Relaxed surfaces of Pd8Sb (I4/mmm)

Miller indices refer to the conventional cell with roughly a = 8.4 Å, c = 4.1 Å. A slab's termination, or an adsorbate's site, needn't be the most stable one. Unless it was free, the lattice is the bulk crystal's, which may come from another functional.

A (301) slab (40 Pd and 5 Sb atoms), relaxed in r2SCAN:
45
Lattice="8.3156 0 0 4.1578 7.3151 0 0 0 23.4082" pbc="T T F"
Pd 2.768 3.159 7.142
Pd 5.548 3.159 7.142
Pd 1.383 0.718 7.156
Sb 4.158 0.65 7.211
Pd 6.933 0.718 7.156
Pd 8.316 3.148 7.193
Pd 4.158 5.593 7.168
Pd 6.927 5.581 7.152
Pd 9.704 5.581 7.152
Pd 2.767 1.567 9.424
Pd 5.549 1.567 9.424
Pd 8.316 1.572 9.449
Sb 4.158 4.015 9.378
Pd 6.928 4.012 9.436
Pd 9.703 4.012 9.436
Pd 8.316 6.429 9.444
Pd 5.546 6.454 9.437
Pd 11.085 6.454 9.437
Sb 0 0 11.704
Pd 2.78 0 11.704
Pd 5.535 0 11.704
Pd 1.389 2.443 11.714
Pd 4.158 2.444 11.673
Pd 6.927 2.443 11.714
Pd 2.769 4.872 11.694
Pd 5.547 4.872 11.694
Pd 8.316 4.871 11.736
Pd 1.389 0.861 13.972
Pd 4.158 0.886 13.964
Pd 6.927 0.861 13.972
Pd 2.77 3.304 13.972
Pd 5.545 3.304 13.972
Sb 8.316 3.3 14.03
Pd 4.158 5.743 13.959
Pd 6.925 5.748 13.985
Pd 9.707 5.748 13.985
Pd 8.316 1.722 16.24
Pd 4.158 4.167 16.215
Sb 8.316 6.665 16.198
Pd 2.77 1.734 16.257
Pd 5.546 1.734 16.257
Pd 6.926 4.157 16.266
Pd 9.706 4.157 16.266
Pd 5.541 6.598 16.253
Pd 11.09 6.598 16.253

A (110) slab (24 Pd and 3 Sb atoms), relaxed in r2SCAN with the first 9 atoms held:
27
Lattice="4.0124 0 0 2.0062 5.88 0 0 0 29.9576" pbc="T T F"
Sb 2.006 0 13.02
Pd 4.012 1.964 13.02
Pd 2.006 3.916 13.02
Pd 0 0 14.984
Pd 2.006 1.963 14.983
Pd 4.012 3.918 14.983
Pd 2.006 0 16.936
Pd 4.012 1.963 16.938
Pd 2.006 3.918 16.938
Pd 2.006 1.893 7.112
Pd 4.012 3.987 7.112
Sb 0 0 7.234
Pd 2.006 0 9.133
Pd 4.012 1.979 9.073
Pd 2.006 3.901 9.073
Pd 0 0 11.061
Pd 2.006 1.966 11.052
Pd 4.012 3.914 11.052
Sb 0 0 18.897
Pd 2.006 1.965 18.894
Pd 4.012 3.915 18.894
Pd 2.006 0 20.849
Pd 4.012 1.951 20.837
Pd 2.006 3.929 20.837
Pd 2.006 1.966 22.739
Pd 4.012 3.914 22.739
Pd 0 0 22.775

A (100) slab (48 Pd and 6 Sb atoms), relaxed in r2SCAN:
54
Lattice="8.0248 0 0 0 8.3156 0 0 0 26.7534" pbc="T T F"
Pd 8.02 2.751 7.271
Pd 8.02 5.565 7.271
Sb 8.022 0 7.37
Pd 2.015 1.382 8.539
Pd 6.008 1.382 8.542
Pd 2.009 4.158 8.541
Pd 2.015 6.933 8.539
Pd 6.008 6.933 8.542
Pd 6.02 4.158 8.564
Pd 4.012 0 9.837
Pd 4.013 2.763 9.824
Pd 4.013 5.553 9.824
Pd 0 0 10.005
Pd 0.004 2.771 9.97
Pd 0.004 5.545 9.97
Pd 2.032 1.38 11.299
Pd 5.992 1.382 11.299
Sb 2.025 4.158 11.259
Sb 6.005 4.158 11.289
Pd 2.032 6.935 11.299
Pd 5.992 6.933 11.299
Pd 4.025 0 12.677
Pd 8.012 0 12.738
Pd 4.021 2.771 12.666
Pd 8.015 2.768 12.704
Pd 4.021 5.545 12.666
Pd 8.015 5.548 12.704
Pd 2.016 1.39 14.05
Pd 2.019 4.158 14.016
Pd 2.016 6.926 14.05
Pd 6.01 1.387 14.088
Pd 6.006 4.158 14.077
Pd 6.01 6.929 14.088
Sb 4.026 0 15.464
Sb 8.006 0 15.494
Pd 4.039 2.776 15.454
Pd 7.999 2.777 15.455
Pd 4.039 5.54 15.454
Pd 7.999 5.538 15.455
Pd 2.007 4.158 16.748
Pd 2.003 1.387 16.784
Pd 2.003 6.929 16.784
Pd 6.018 1.395 16.929
Pd 6.019 4.158 16.917
Pd 6.018 6.921 16.929
Pd 4.011 0 18.189
Pd 8.022 0 18.212
Pd 4.023 2.776 18.211
Pd 8.016 2.776 18.214
Pd 4.023 5.54 18.211
Pd 8.016 5.54 18.214
Sb 2.009 4.158 19.384
Pd 2.011 1.407 19.483
Pd 2.011 6.909 19.483

A (411) slab (96 Pd and 12 Sb atoms), relaxed in r2SCAN:
108
Lattice="8.4142 0 0 2.4781 18.299 0 0 0 25.0959" pbc="T T F"
Sb 1.524 2.531 7.342
Pd 4.252 2.595 7.272
Pd 7.111 2.744 7.323
Pd 0.074 0.324 7.823
Pd 2.893 0.275 7.822
Pd 5.704 0.335 7.852
Pd 9.685 9.435 7.867
Pd 4.092 9.487 7.856
Pd 6.903 9.464 7.875
Pd 8.309 7.13 8.311
Pd 2.722 7.156 8.338
Pd 5.51 7.173 8.309
Pd 3.987 16.307 8.413
Pd 6.798 16.283 8.369
Pd 9.591 16.311 8.385
Pd 1.357 4.793 8.81
Pd 4.166 4.834 8.853
Sb 6.955 4.874 8.919
Pd 2.614 13.993 8.937
Pd 5.388 13.977 8.924
Sb 8.258 13.976 8.992
Pd 9.631 11.667 9.447
Pd 4.024 11.674 9.491
Pd 6.827 11.673 9.455
Pd 2.85 2.504 9.641
Pd 5.633 2.51 9.623
Pd 8.454 2.48 9.652
Pd 1.458 0.161 10.218
Pd 4.263 0.163 10.199
Pd 7.067 0.175 10.214
Pd 2.647 9.349 10.177
Pd 8.276 9.345 10.195
Pd 5.453 9.354 10.176
Pd 1.271 6.965 10.68
Sb 4.083 6.975 10.662
Pd 6.896 7.016 10.709
Pd 2.544 16.123 10.788
Sb 5.368 16.117 10.75
Pd 8.175 16.134 10.776
Pd 2.736 4.663 11.318
Pd 5.548 4.658 11.329
Pd 8.343 4.66 11.315
Pd 3.981 13.809 11.342
Pd 6.784 13.794 11.325
Pd 9.589 13.792 11.34
Pd 2.598 11.507 11.909
Pd 5.39 11.505 11.934
Pd 8.194 11.498 11.922
Pd 1.395 2.341 12.013
Pd 4.204 2.337 12.028
Pd 7 2.336 12.032
Pd 4.031 9.161 12.526
Pd 6.811 9.162 12.528
Sb 9.639 9.163 12.539
Sb 2.492 18.286 12.557
Pd 5.321 18.287 12.568
Pd 8.101 18.288 12.57
Pd 2.654 6.814 13.064
Pd 5.45 6.813 13.068
Pd 8.258 6.808 13.083
Pd 6.741 15.944 13.162
Pd 9.534 15.942 13.186
Pd 3.938 15.951 13.174
Pd 1.31 4.49 13.781
Pd 4.105 4.491 13.767
Pd 6.917 4.487 13.778
Pd 8.15 13.639 13.754
Pd 2.542 13.657 13.756
Pd 5.348 13.655 13.771
Pd 3.957 11.314 14.32
Sb 6.763 11.332 14.346
Pd 9.588 11.326 14.308
Pd 2.757 2.134 14.387
Sb 5.571 2.174 14.434
Pd 8.382 2.184 14.416
Pd 2.586 8.975 14.882
Pd 5.391 8.987 14.897
Pd 8.195 8.988 14.878
Pd 3.855 18.103 14.901
Pd 6.678 18.094 14.92
Pd 9.485 18.099 14.919
Pd 1.2 6.669 15.444
Pd 4.02 6.639 15.473
Pd 6.803 6.646 15.455
Pd 2.5 15.781 15.649
Pd 5.305 15.776 15.641
Pd 8.107 15.775 15.605
Sb 3.873 13.473 16.104
Sb 2.698 4.275 16.177
Pd 5.487 4.316 16.243
Pd 6.743 13.471 16.172
Pd 9.518 13.456 16.159
Pd 8.296 4.357 16.286
Pd 2.54 11.137 16.711
Pd 8.144 11.142 16.683
Pd 5.333 11.165 16.727
Pd 1.344 2.019 16.785
Pd 4.143 1.976 16.787
Pd 6.932 1.993 16.758
Pd 3.949 8.814 17.244
Pd 2.446 18.013 17.229
Pd 5.228 17.984 17.221
Pd 8.039 17.962 17.24
Pd 9.579 8.825 17.273
Pd 6.76 8.874 17.274
Pd 2.542 6.406 17.773
Pd 5.401 6.555 17.824
Sb 8.129 6.619 17.754
